Relaxed surfaces of Ge2InS (P-3m1)

Miller indices refer to the conventional cell with roughly a = 4.0 Å, c = 14.6 Å. A slab's termination, or an adsorbate's site, needn't be the most stable one. Unless it was free, the lattice is the bulk crystal's, which may come from another functional.

A (0001) slab (4 Ge, 2 In and 2 S atoms), relaxed in r2SCAN+rVV10:
8
Lattice="3.9558 0 0 -1.9779 3.4258 0 0 0 25.9007" pbc="T T F"
S 0 2.284 7.171
In 1.978 1.142 8.28
Ge 1.978 1.142 10.898
Ge 0 0 11.728
Ge 0 0 14.173
Ge 0 2.284 15.003
In 0 2.284 17.621
S 1.978 1.142 18.73
